Relaxed structures from a DFT study of a free-standing (101) film of 6 cation layers cut from tetragonal (P42/nmc) HfO2; indexed on a 3.6 × 3.6 × 5.2 Å cell, 1×2 cell, bare, doped with 2 Y for Hf and 1 O vacancy per 89 Å² cell

They can include metastable forms, forms that only their symmetry keeps from distorting, and reference structures, such as a clean host or a free molecule. Many lattices were held, and may come from another functional. Learned potentials proposed many of the starting structures, and made any amorphous part.

A film (46 Hf, 95 O and 2 Y atoms), relaxed in r2SCAN+rVV10:
143
Lattice="7.1306 0 0 7.1306 12.539 0 0 0 30.7" pbc="T T F"
O 0.386 0.082 6.995
O 10.258 6.339 6.998
O 3.661 0.285 7.152
O 7.016 6.535 7.203
O 8.732 3.65 7.346
O 5.216 3.632 7.367
O 9.076 9.925 7.355
O 12.562 9.89 7.385
Hf 10.803 10.926 7.944
Hf 1.628 1.352 8.026
Hf 3.38 4.611 8.002
Hf 6.989 4.606 7.96
Hf 9.021 7.583 8.049
Hf 7.293 10.882 7.98
Hf 5.107 1.517 8.115
Hf 5.559 7.774 8.139
O 7.016 2.152 8.631
O 3.382 2.355 8.679
O 10.771 8.351 8.688
O 7.28 8.637 8.685
O 5.146 5.844 8.823
O 12.625 12.127 8.809
O 9.031 12.049 8.937
O 8.788 5.751 8.969
O 6.885 4.34 9.963
O 10.903 10.604 9.95
O 3.496 4.435 10.1
O 7.188 10.74 10.066
O 1.668 1.627 10.345
O 5.204 1.677 10.275
O 5.489 7.909 10.307
O 8.958 7.88 10.387
Hf 3.428 2.541 10.92
Hf 7.011 2.516 10.91
Hf 5.35 5.604 10.88
Hf 10.779 8.774 10.878
Hf 7.227 8.873 10.909
Hf 12.426 11.894 10.864
Hf 8.98 5.686 11.008
Hf 8.815 11.987 10.982
O 3.533 0.208 11.477
O 7.024 0.285 11.537
O 10.756 6.552 11.542
O 7.129 6.383 11.579
O 9.007 10.067 11.747
O 5.259 3.744 11.817
O 8.777 3.78 11.767
O 12.557 10.043 11.788
O 3.395 2.329 12.963
O 7.064 2.363 12.993
O 7.233 8.599 12.953
O 10.776 8.652 12.963
O 8.869 12.198 13.227
O 5.329 5.85 13.319
O 8.97 5.864 13.293
O 12.405 12.141 13.285
Hf 7.131 6.726 13.812
Hf 8.891 9.885 13.824
Hf 3.524 0.485 13.872
Hf 7.061 0.476 13.858
Hf 5.352 3.631 13.863
Hf 8.884 3.59 13.864
Hf 10.721 6.804 13.864
Hf 12.449 9.919 13.862
O 7.136 10.771 14.364
O 3.549 4.365 14.53
O 7.108 4.482 14.473
O 10.652 10.73 14.485
O 5.245 1.761 14.709
O 5.406 8.014 14.703
O 9.009 8.034 14.693
O 1.675 1.717 14.754
O 3.518 0.315 15.918
O 6.974 0.314 15.908
O 10.733 6.549 15.913
O 7.226 6.622 15.872
O 12.535 10.169 16.146
O 8.843 3.843 16.208
O 8.826 10.115 16.214
O 5.371 3.81 16.289
Hf 8.967 7.874 16.742
Hf 1.736 1.581 16.779
Hf 5.268 1.587 16.792
Hf 3.53 4.655 16.776
Hf 7.11 4.79 16.817
Hf 5.371 7.857 16.755
Hf 10.681 10.932 16.793
Hf 7.115 11.037 16.849
O 10.749 8.783 17.123
O 3.469 2.462 17.357
O 7.101 2.338 17.514
O 7.15 8.65 17.491
O 5.472 6.021 17.618
O 8.929 5.969 17.615
O 8.806 12.26 17.622
O 12.37 12.213 17.653
O 7.263 4.537 18.949
O 3.577 4.587 18.879
O 10.636 10.774 18.892
O 9.13 8.096 19.023
O 6.952 10.812 18.976
O 5.198 1.783 19.063
O 5.293 8.21 19.254
O 1.748 1.858 19.39
Hf 9.032 5.859 19.635
Hf 6.969 2.621 19.719
Hf 7.271 8.856 19.657
Hf 12.348 12.077 19.675
Y 5.448 5.821 19.814
Y 8.838 12.077 19.819
Hf 3.506 2.752 19.938
Hf 10.718 9 20.074
O 7.451 6.819 20.529
O 6.792 0.427 20.656
O 3.722 0.501 20.708
O 5.342 3.708 20.696
O 10.637 6.742 20.698
O 9.151 4.267 20.849
O 8.811 9.953 20.752
O 11.969 10.535 20.974
O 6.577 8.855 21.618
O 7.388 2.624 21.774
O 3.4 2.625 22.003
O 8.876 12.204 22.096
O 5.573 5.853 22.16
O 10.546 8.794 22.205
Hf 7.227 0.76 22.713
Hf 5.439 3.676 22.742
Hf 7.131 7.217 22.7
Hf 3.394 0.727 22.775
Hf 8.908 3.883 22.818
Hf 10.919 6.683 22.757
Hf 8.984 10.188 22.761
O 8.886 6.11 22.87
Hf 12.41 9.907 22.859
O 6.781 11.251 23.21
O 5.352 1.492 23.274
O 3.746 4.659 23.487
O 10.778 11.164 23.451
O 1.761 1.631 23.677
O 7.088 4.196 23.705
O 5.3 7.921 23.67
O 8.162 8.676 23.686

A film (46 Hf, 95 O and 2 Y atoms), relaxed in r2SCAN+rVV10:
143
Lattice="7.1306 0 0 7.1306 12.539 0 0 0 31" pbc="T T F"
O 0.376 0.068 7.005
O 10.22 6.022 7.078
O 7.178 6.539 7.289
O 3.582 0.329 7.382
O 5.667 9.911 7.421
O 9.122 10.232 7.366
O 8.635 3.478 7.486
O 5.226 3.51 7.662
Hf 1.61 1.263 7.961
Hf 10.962 10.735 7.984
Hf 6.985 4.654 8.143
Hf 9.11 7.388 8.106
O 10.865 8.424 8.088
Hf 7.397 10.915 8.131
Hf 3.295 4.417 8.166
Hf 5.691 7.842 8.215
Hf 5.025 1.47 8.39
O 7.508 8.645 8.739
O 12.607 12.051 8.893
O 7.046 1.823 9.007
O 3.244 2.328 9.003
O 5.359 5.906 8.966
O 8.8 5.593 9.113
O 8.848 12.187 9.216
O 10.932 10.451 9.968
O 6.878 4.153 10.105
O 3.635 4.525 10.251
O 9.298 7.851 10.298
O 5.492 8.227 10.25
O 7.103 10.677 10.308
O 5.045 1.488 10.524
Hf 7.444 8.697 10.925
Hf 12.368 11.773 10.925
Hf 5.518 5.509 11.022
O 1.69 1.55 11.051
Hf 6.917 2.344 11.072
Hf 3.395 2.654 11.162
Hf 9.189 5.788 11.183
O 7.265 6.54 11.206
Hf 8.681 11.978 11.216
Hf 10.906 8.824 11.255
O 3.892 6.652 11.71
O 9.05 9.958 11.819
O 6.822 0.223 11.857
O 10.638 12.304 11.908
O 5.298 3.646 11.989
O 9.002 3.937 12.008
O 12.375 10.085 12.149
O 7.317 8.497 12.983
O 3.444 2.147 13.171
O 7.211 2.444 13.188
O 5.671 5.863 13.326
O 9.028 6.247 13.274
O 10.644 8.641 13.325
O 8.644 11.986 13.481
Hf 8.777 9.774 13.904
O 12.4 12.053 13.943
Hf 3.357 0.3 14.016
Hf 3.832 6.646 13.976
Hf 6.995 0.583 14.117
Hf 9.063 3.466 14.051
Hf 5.592 3.728 14.082
O 3.68 4.52 14.202
Hf 7.308 6.816 14.219
Hf 12.268 9.949 14.205
O 7.4 4.575 14.675
O 5.442 7.945 14.847
O 10.409 10.723 14.838
O 7.076 10.347 14.893
O 1.727 1.603 14.956
O 5.525 1.897 14.963
O 8.761 8.122 15.129
O 10.779 6.482 15.997
O 3.672 0.438 16.104
O 7.054 0.151 16.155
O 9.206 3.841 16.294
O 5.409 4.102 16.282
O 7.095 6.576 16.267
O 12.233 9.997 16.456
Hf 5.223 7.76 16.919
Hf 5.509 1.504 16.974
Hf 1.988 1.663 17.028
Hf 7.335 4.618 16.986
O 8.865 10.05 16.966
Hf 6.947 10.81 17.015
Hf 10.585 11.125 17.088
O 7.271 2.512 17.245
Hf 3.706 4.791 17.218
Hf 8.727 7.91 17.163
O 3.772 2.506 17.716
O 6.878 8.688 17.719
O 8.969 5.897 17.856
O 10.653 8.364 17.874
O 12.428 12.17 17.861
O 9.149 12.422 17.922
O 5.193 6.042 18.003
O 7.168 4.49 19.083
O 7.139 10.889 19.134
O 5.673 1.774 19.231
O 10.836 10.742 19.214
O 3.432 4.532 19.32
O 8.678 7.979 19.374
O 1.828 2.01 19.451
Hf 3.809 2.573 19.926
Hf 8.808 5.774 19.93
O 5.293 8.115 19.879
Hf 12.644 12.118 19.897
Hf 10.504 8.835 19.995
Y 9.06 12.055 20.08
Y 5.305 5.828 20.155
Hf 7.035 9.053 20.21
Hf 7.235 2.714 20.33
O 3.932 0.557 20.774
O 7.142 0.485 20.946
O 8.893 9.965 20.949
O 5.364 3.656 20.981
O 7.309 6.656 21.045
O 10.346 6.687 20.957
O 8.439 4.224 21.232
O 12.755 10.572 21.151
O 3.125 2.618 21.891
O 10.912 8.921 22.072
O 6.973 8.867 22.269
O 5.292 5.882 22.44
O 9.202 12.113 22.408
O 7.032 2.494 22.475
Hf 0.281 0.389 23.019
Hf 3.62 0.95 22.972
Hf 5.509 3.865 23.018
Hf 10.781 7.024 23.009
Hf 9.057 9.928 23.007
Hf 8.887 3.636 23.129
Hf 6.975 6.982 23.06
Hf 12.496 10.134 23.106
O 12.501 12.399 23.143
O 3.124 5.044 23.531
O 8.917 7.779 23.579
O 7.244 4.858 23.726
O 7.349 10.921 23.742
O 1.795 1.634 23.923
O 5.327 7.916 23.939
O 4.64 2.414 23.982
O 10.687 10.489 23.995

A film (46 Hf, 95 O and 2 Y atoms), relaxed in r2SCAN+rVV10:
143
Lattice="7.1306 0 0 7.1306 12.539 0 0 0 31.1" pbc="T T F"
O 10.272 6.376 7.015
O 0.439 0.045 7.171
O 3.612 0.316 7.397
O 7.044 6.653 7.35
O 5.255 3.667 7.515
O 8.701 3.825 7.471
O 9.114 9.906 7.473
O 12.569 9.87 7.6
Hf 9.056 7.642 7.972
Hf 3.346 4.685 8.143
Hf 6.97 4.696 8.066
Hf 10.812 10.933 8.138
Hf 1.674 1.282 8.24
Hf 7.303 10.893 8.208
Hf 5.114 1.579 8.296
Hf 5.595 7.848 8.372
O 3.355 2.482 8.743
O 7.049 2.132 8.822
O 5.15 5.885 8.942
O 10.718 8.293 8.931
O 7.378 8.672 8.916
O 12.649 12.152 8.961
O 8.902 5.935 9.121
O 9.015 11.984 9.144
O 6.951 4.409 10.056
O 10.962 10.589 10.102
O 3.504 4.501 10.276
O 7.144 10.773 10.316
O 5.142 1.745 10.386
O 1.74 1.622 10.475
O 5.529 7.931 10.482
O 8.947 7.87 10.883
Hf 7.022 2.55 11.046
Hf 3.42 2.621 11.039
Hf 5.384 5.618 10.996
Hf 10.775 8.786 11.113
Hf 7.244 8.903 11.133
Hf 12.435 11.884 11.063
Hf 9.004 5.768 11.177
Hf 8.77 12.031 11.218
O 6.992 0.436 11.563
O 3.535 0.154 11.731
O 10.851 6.576 11.73
O 7.097 6.353 11.841
O 8.729 3.777 11.883
O 9.049 10.123 11.942
O 5.387 3.78 11.976
O 12.481 10.028 11.994
O 3.454 2.388 13.033
O 7.086 2.372 13.235
O 7.208 8.686 13.153
O 10.734 8.657 13.245
O 9.033 5.836 13.418
O 12.541 12.171 13.396
O 8.743 12.261 13.364
O 5.311 5.779 13.648
Hf 3.535 0.476 13.952
Hf 8.909 3.565 13.951
Hf 7.153 6.737 14.004
Hf 10.735 6.789 14.041
Hf 5.388 3.634 14.071
Hf 8.907 9.872 14.052
Hf 12.453 9.932 14.066
Hf 7.049 0.554 14.153
O 10.66 10.9 14.407
O 7.201 4.529 14.633
O 7.133 10.811 14.713
O 5.138 1.682 14.849
O 3.521 4.277 14.776
O 8.858 7.954 14.843
O 1.883 1.695 14.877
O 5.507 8.004 14.865
O 7.197 6.63 16.117
O 10.716 6.717 16.062
O 3.522 0.278 16.164
O 7.067 0.688 16.27
O 9.111 9.955 16.302
O 12.277 9.984 16.35
O 5.596 3.556 16.476
O 8.603 3.51 16.656
Hf 1.851 1.446 16.934
Hf 5.398 7.845 16.936
Hf 8.958 7.81 16.9
Hf 5.173 1.495 16.978
Y 3.541 4.651 17.027
Hf 7.127 4.796 16.994
Y 7.123 10.93 17.033
Hf 10.66 10.95 17.17
O 3.489 2.395 17.647
O 7.213 8.682 17.66
O 5.386 5.94 17.795
O 10.723 8.496 17.829
O 8.93 12.111 17.893
O 12.367 12.163 17.907
O 8.912 5.973 17.959
O 7.014 4.385 18.988
O 1.478 1.82 19.121
O 5.462 2.062 19.071
O 10.648 10.648 19.201
O 7.046 10.839 19.248
O 3.686 4.555 19.282
O 5.558 7.883 19.419
O 8.959 7.955 19.73
Hf 3.394 2.549 19.84
Hf 5.494 5.688 19.844
O 3.492 0.466 20.027
Hf 10.884 8.728 19.953
Hf 12.337 11.876 19.977
Hf 8.751 12.096 20.032
Hf 9.156 5.768 20.069
Hf 7.212 8.963 20.078
Hf 7.058 2.704 20.187
O 6.885 0.465 20.606
O 3.836 6.648 20.742
O 8.897 3.799 20.777
O 7.236 6.296 20.789
O 12.447 9.991 20.874
O 8.677 10.296 21.013
O 5.544 3.97 21.082
O 3.51 2.326 21.873
O 10.528 8.84 22.014
O 1.73 0.119 22.091
O 7.093 8.597 22.125
O 12.175 12.193 22.113
O 7.281 2.445 22.23
O 9.22 5.84 22.284
Hf 6.833 0.484 22.726
Hf 7.437 6.647 22.844
Hf 9.152 3.595 22.937
O 5.484 6.048 22.851
Hf 10.847 7.029 22.971
Hf 8.755 9.813 22.967
Hf 12.192 10.038 22.953
Hf 3.409 0.716 23.129
Hf 5.576 3.754 23.076
O 6.998 10.975 23.447
O 10.423 10.987 23.608
O 5.368 1.652 23.718
O 3.742 4.354 23.689
O 7.401 4.598 23.651
O 8.901 7.914 23.807
O 4.859 8.398 23.995
O 2.178 1.914 24.085

A film (46 Hf, 95 O and 2 Y atoms), relaxed in r2SCAN+rVV10:
143
Lattice="7.1306 0 0 7.1306 12.539 0 0 0 31.1" pbc="T T F"
O 10.276 6.382 7.007
O 0.448 0.029 7.165
O 7.055 6.666 7.344
O 3.616 0.319 7.38
O 5.251 3.673 7.5
O 8.704 3.848 7.453
O 9.126 9.904 7.475
O 12.582 9.873 7.603
Hf 6.969 4.7 8.048
Hf 9.067 7.646 7.967
Hf 3.346 4.691 8.132
Hf 10.825 10.944 8.141
Hf 1.678 1.274 8.23
Hf 7.319 10.884 8.203
Hf 5.114 1.588 8.284
Hf 5.609 7.855 8.372
O 3.348 2.484 8.732
O 7.054 2.133 8.79
O 5.161 5.893 8.924
O 10.73 8.284 8.936
O 7.393 8.672 8.927
O 12.636 12.16 8.96
O 8.909 5.945 9.124
O 9.035 11.984 9.142
O 6.944 4.403 10.035
O 10.972 10.577 10.104
O 3.52 4.509 10.264
O 7.15 10.782 10.306
O 5.15 1.779 10.366
O 1.733 1.629 10.464
O 5.545 7.926 10.486
O 8.963 7.876 10.899
Hf 3.417 2.625 11.024
Hf 7.021 2.558 11.036
Hf 5.399 5.623 10.973
Hf 10.794 8.781 11.116
Hf 7.259 8.916 11.139
Hf 12.435 11.88 11.059
Hf 9.025 5.782 11.179
Hf 8.768 12.044 11.219
O 6.981 0.443 11.555
O 3.544 0.169 11.703
O 3.746 6.571 11.747
O 7.107 6.332 11.849
O 8.741 3.79 11.861
O 5.396 3.799 11.982
O 12.504 10.025 11.996
O 9.035 10.141 11.952
O 3.454 2.393 13.019
O 7.1 2.386 13.218
O 7.239 8.664 13.158
O 10.726 8.659 13.247
O 8.753 12.331 13.34
O 9.048 5.842 13.423
O 12.533 12.18 13.399
O 5.33 5.779 13.702
Hf 8.927 3.577 13.92
Hf 3.533 0.493 13.951
Hf 7.171 6.735 14.02
Hf 7.05 0.567 14.142
Hf 5.413 3.653 14.07
Hf 10.749 6.795 14.064
Hf 8.905 9.846 14.061
Hf 12.442 9.956 14.076
O 10.638 10.911 14.381
O 7.234 4.515 14.66
O 7.148 10.83 14.681
O 5.156 1.702 14.842
O 3.528 4.275 14.781
O 1.892 1.735 14.892
O 8.875 7.947 14.887
O 5.504 8.02 14.857
O 3.534 0.281 16.149
O 7.177 6.631 16.129
O 10.742 6.722 16.09
O 7.079 0.685 16.263
O 9.089 9.977 16.307
O 12.285 10.034 16.297
O 5.603 3.568 16.501
O 8.597 3.503 16.755
Hf 1.865 1.462 16.94
Hf 5.39 7.832 16.92
Hf 5.191 1.487 16.962
Y 3.566 4.647 17.03
Hf 7.123 4.809 17.033
Hf 8.955 7.844 16.962
Y 7.118 10.948 17.021
Hf 10.664 10.944 17.168
O 7.162 8.699 17.642
O 3.52 2.378 17.666
O 10.757 8.591 17.784
O 5.406 5.965 17.869
O 8.93 5.969 17.916
O 8.939 12.13 17.897
O 12.36 12.159 17.914
O 5.531 2.034 19.044
O 7.086 4.436 19.057
O 1.538 1.807 19.155
O 10.611 10.7 19.209
O 7.062 10.847 19.246
O 3.693 4.537 19.266
O 5.502 7.914 19.482
O 8.931 8.034 19.522
Hf 3.471 2.563 19.847
Hf 10.827 8.767 19.945
Hf 5.456 5.721 19.963
Hf 9.081 5.725 19.979
Hf 7.192 8.959 20.044
Hf 12.369 11.899 19.985
Hf 8.809 12.079 20.018
O 3.534 0.489 20.1
Hf 7.11 2.689 20.173
O 6.927 0.45 20.629
O 10.809 6.659 20.63
O 7.281 6.431 20.693
O 8.933 3.793 20.791
O 12.411 10.037 20.87
O 5.518 3.864 21.02
O 8.716 10.275 21.002
O 3.55 2.389 21.924
O 10.541 8.787 22.012
O 1.759 0.097 22.134
O 7.052 8.648 22.1
O 12.203 12.212 22.145
O 7.329 2.445 22.231
O 9.135 5.831 22.267
O 5.453 6.071 22.361
Hf 6.859 0.468 22.735
Hf 7.385 6.692 22.784
Hf 9.123 3.641 22.923
Hf 10.837 6.923 22.892
Hf 12.235 9.954 22.939
Hf 5.523 3.689 23.018
Hf 8.783 9.814 22.963
Hf 3.426 0.734 23.115
O 7.018 10.966 23.457
O 3.758 4.543 23.616
O 7.273 4.644 23.603
O 10.477 10.916 23.611
O 5.399 1.687 23.725
O 8.847 7.921 23.77
O 4.947 8.228 23.913
O 2.243 1.986 24.093

A film (46 Hf, 95 O and 2 Y atoms), relaxed in r2SCAN+rVV10:
143
Lattice="7.1306 0 0 7.1306 12.539 0 0 0 31.2" pbc="T T F"
O 0.401 0.139 6.99
O 10.283 6.374 7.195
O 3.677 0.409 7.252
O 8.76 3.692 7.435
O 7.089 6.578 7.411
O 12.558 9.962 7.52
O 9.105 10.066 7.482
O 5.255 3.651 7.553
Hf 1.653 1.424 7.921
Hf 10.83 11.028 8.043
Hf 7.037 4.636 8.146
Hf 7.328 10.976 8.084
Hf 3.421 4.648 8.201
Hf 5.117 1.613 8.293
Hf 9.012 7.581 8.253
Hf 5.566 7.817 8.301
O 7.112 2.156 8.798
O 10.785 8.406 8.841
O 7.29 8.74 8.79
O 3.342 2.396 8.872
O 12.644 12.192 8.911
O 5.176 5.873 8.967
O 8.987 12.259 9.03
O 8.826 5.732 9.147
O 10.811 10.723 10.045
O 6.904 4.374 10.142
O 7.258 10.843 10.171
O 3.569 4.478 10.294
O 5.242 1.746 10.397
O 5.532 7.924 10.433
O 8.947 7.919 10.487
O 1.715 1.667 10.756
Hf 10.802 8.861 10.979
Hf 7.237 8.981 11.012
Hf 12.459 11.944 10.959
Hf 7.054 2.543 11.104
Hf 3.475 2.575 11.132
Hf 5.368 5.62 11.072
Hf 8.867 12.102 11.098
Hf 8.999 5.738 11.196
O 3.628 0.262 11.656
O 7 0.326 11.721
O 10.761 6.634 11.675
O 7.163 6.416 11.787
O 9.02 10.119 11.834
O 12.551 10.074 11.782
O 5.307 3.728 11.998
O 8.832 3.868 11.96
O 7.267 8.672 13.086
O 10.723 8.712 13.081
O 3.425 2.384 13.198
O 7.16 2.431 13.205
O 5.325 5.872 13.35
O 8.905 12.251 13.311
O 8.989 5.919 13.501
O 12.46 12.148 13.537
Hf 8.947 9.912 13.873
Hf 7.111 0.515 14.043
Hf 5.358 3.63 14.043
Hf 7.106 6.766 13.962
Hf 10.75 6.869 13.962
Y 12.54 9.932 14.044
Hf 3.569 0.49 14.104
Hf 8.92 3.624 14.052
O 7.082 4.616 14.646
O 3.616 4.46 14.721
O 5.432 7.843 14.833
O 10.528 10.789 14.788
O 7.37 10.863 14.808
O 1.709 1.695 14.936
O 5.312 1.764 14.854
O 9.044 8.124 14.904
O 10.712 6.665 16.073
O 6.966 0.422 16.151
O 3.62 0.454 16.171
O 8.879 3.894 16.239
O 7.251 6.756 16.272
O 5.393 3.71 16.409
O 12.68 9.842 16.558
Hf 7.135 4.69 16.922
Hf 5.291 7.743 16.894
Hf 9.063 7.734 16.942
Hf 1.742 1.544 16.951
Hf 5.332 1.597 17.006
Hf 3.572 4.654 16.953
O 8.566 9.709 16.978
Hf 7.09 11.082 17.031
Y 10.625 10.896 17.052
O 3.417 2.535 17.597
O 7.221 2.505 17.625
O 5.284 5.798 17.665
O 10.789 8.577 17.832
O 8.791 12.224 17.815
O 9.144 5.849 17.851
O 12.487 12.201 17.979
O 6.037 7.847 18.842
O 7.209 4.669 18.977
O 5.333 2.102 19.171
O 3.727 4.542 19.17
O 7.124 10.681 19.18
O 8.755 7.976 19.271
O 10.495 10.834 19.303
O 1.709 1.632 19.428
Hf 5.499 5.815 19.706
Hf 3.473 2.607 19.813
Hf 7.117 2.755 19.93
Hf 9.113 5.787 19.914
Hf 10.464 8.881 20.009
Hf 12.382 11.752 19.978
Hf 8.845 12.065 19.969
O 10.933 6.851 20.133
Hf 7.109 8.842 20.202
O 6.888 0.353 20.527
O 3.655 0.48 20.496
O 8.917 3.868 20.705
O 7.22 6.572 20.747
O 12.361 9.808 20.722
O 5.702 4.117 20.916
O 8.822 9.953 20.997
O 3.735 2.649 21.851
O 7.291 2.421 22.01
O 8.864 12.426 22.025
O 9.281 6.009 22.092
O 10.679 8.551 22.068
O 12.338 11.939 22.179
O 6.901 8.628 22.266
Hf 6.93 0.444 22.631
Hf 3.552 0.722 22.682
O 5.435 6.091 22.65
Hf 9.118 3.608 22.813
Hf 5.476 3.751 22.849
Hf 7.44 6.638 22.795
Hf 12.239 9.82 22.948
Hf 8.779 9.8 23.053
Hf 10.838 6.889 23.291
O 5.386 1.641 23.504
O 7.375 4.611 23.482
O 10.47 10.809 23.525
O 7.133 10.931 23.504
O 2.211 1.845 23.728
O 3.674 4.562 23.658
O 8.822 7.874 23.86
O 4.812 8.305 24.21

A film (46 Hf, 95 O and 2 Y atoms), relaxed in r2SCAN+rVV10:
143
Lattice="7.1306 0 0 7.1306 12.539 0 0 0 31" pbc="T T F"
O 0.384 0.108 6.981
O 10.291 6.373 7.184
O 3.653 0.366 7.257
O 7.05 6.563 7.35
O 8.733 3.676 7.432
O 9.071 10.024 7.477
O 12.555 9.952 7.486
O 5.232 3.626 7.557
Hf 1.628 1.386 7.921
Hf 10.814 10.976 8.039
Hf 7.014 4.653 8.126
Hf 7.296 10.95 8.081
Hf 3.387 4.631 8.17
Hf 9.01 7.612 8.221
Hf 5.088 1.584 8.291
Hf 5.538 7.796 8.263
O 7.09 2.104 8.815
O 10.774 8.444 8.778
O 7.258 8.695 8.781
O 3.314 2.358 8.871
O 5.178 5.859 8.95
O 12.627 12.16 8.902
O 8.954 12.234 9.039
O 8.789 5.751 9.104
O 10.79 10.709 10.044
O 6.914 4.362 10.133
O 3.527 4.463 10.248
O 7.235 10.799 10.162
O 5.208 1.707 10.403
O 5.473 7.936 10.403
O 8.962 7.938 10.446
O 1.699 1.642 10.782
Hf 12.443 11.924 10.947
Hf 5.351 5.613 11.042
Hf 7.211 8.926 11.005
Hf 10.786 8.855 10.98
Hf 7.028 2.519 11.084
Hf 3.45 2.576 11.126
Hf 8.843 12.078 11.102
Hf 8.963 5.718 11.153
O 3.608 0.204 11.695
O 6.978 0.289 11.731
O 7.143 6.498 11.679
O 10.731 6.584 11.659
O 8.989 10.113 11.847
O 12.539 10.069 11.793
O 5.271 3.73 11.957
O 8.824 3.858 11.954
O 7.243 8.664 13.092
O 10.709 8.675 13.056
O 3.434 2.353 13.195
O 7.103 2.422 13.179
O 5.369 5.9 13.267
O 8.904 5.955 13.424
O 8.88 12.25 13.364
O 12.448 12.145 13.609
Hf 7.086 6.774 13.918
Hf 10.734 6.778 13.926
Hf 8.934 9.894 13.871
Hf 5.317 3.625 14.016
Y 12.508 9.914 14.04
Hf 3.545 0.491 14.096
Hf 7.095 0.54 14.063
Hf 8.896 3.666 14.053
O 3.581 4.565 14.452
O 7.042 4.607 14.654
O 5.388 7.811 14.829
O 10.505 10.736 14.822
O 7.353 10.793 14.826
O 5.304 1.779 14.894
O 9.062 8.068 14.868
O 1.674 1.796 14.972
O 10.738 6.593 16.073
O 3.535 0.449 16.17
O 7.002 0.389 16.156
O 8.924 4.168 16.209
O 5.258 3.826 16.336
O 7.219 6.785 16.311
O 12.645 9.79 16.572
Hf 7.059 4.649 16.908
Hf 5.288 7.71 16.855
Hf 9.051 7.707 16.855
Hf 1.724 1.476 16.997
Hf 5.295 1.62 16.997
O 8.53 9.634 17.016
Hf 7.057 11.043 17.017
Hf 3.537 4.694 17.114
Y 10.597 10.885 17.076
O 7.175 2.589 17.36
O 3.388 2.565 17.582
O 5.334 5.837 17.777
O 10.751 8.509 17.766
O 8.778 12.152 17.852
O 12.465 12.221 17.907
O 9.182 6.003 18.023
O 7.23 4.629 19.021
O 5.375 2.223 19.121
O 5.735 7.954 19.11
O 6.964 10.594 19.072
O 3.718 4.577 19.226
O 1.614 1.746 19.287
O 10.544 10.654 19.366
O 8.964 8.019 19.652
Hf 5.546 5.747 19.808
Hf 3.448 2.559 19.85
Hf 10.933 8.718 19.86
Hf 12.392 11.773 19.928
O 3.617 0.472 19.984
Hf 7.111 2.757 20.022
Hf 8.9 12.085 19.99
Hf 9.122 5.79 20.056
Hf 7.228 8.9 20.275
O 6.916 0.372 20.481
O 3.92 6.727 20.676
O 8.955 3.85 20.779
O 7.215 6.542 20.823
O 12.489 9.88 20.88
O 5.641 4.105 21.028
O 8.487 10.359 21.094
O 3.639 2.38 21.868
O 10.473 8.9 21.949
O 1.81 0.176 22.005
O 7.265 2.444 22.059
O 12.218 12.145 22.06
O 9.24 5.91 22.247
O 7.036 8.652 22.33
Hf 6.887 0.491 22.602
Hf 2.049 3.598 22.899
O 5.485 6.115 22.925
Hf 7.449 6.657 22.908
Hf 5.568 3.734 22.996
Hf 10.841 7.123 22.952
Hf 8.802 9.864 23.021
Hf 12.273 10.076 22.952
Hf 3.471 0.719 23.092
O 7.041 11.05 23.48
O 7.417 4.576 23.586
O 10.453 11.054 23.606
O 5.43 1.638 23.652
O 3.755 4.334 23.656
O 8.945 7.928 23.835
O 2.178 1.901 24.003
O 11.897 8.492 24.019
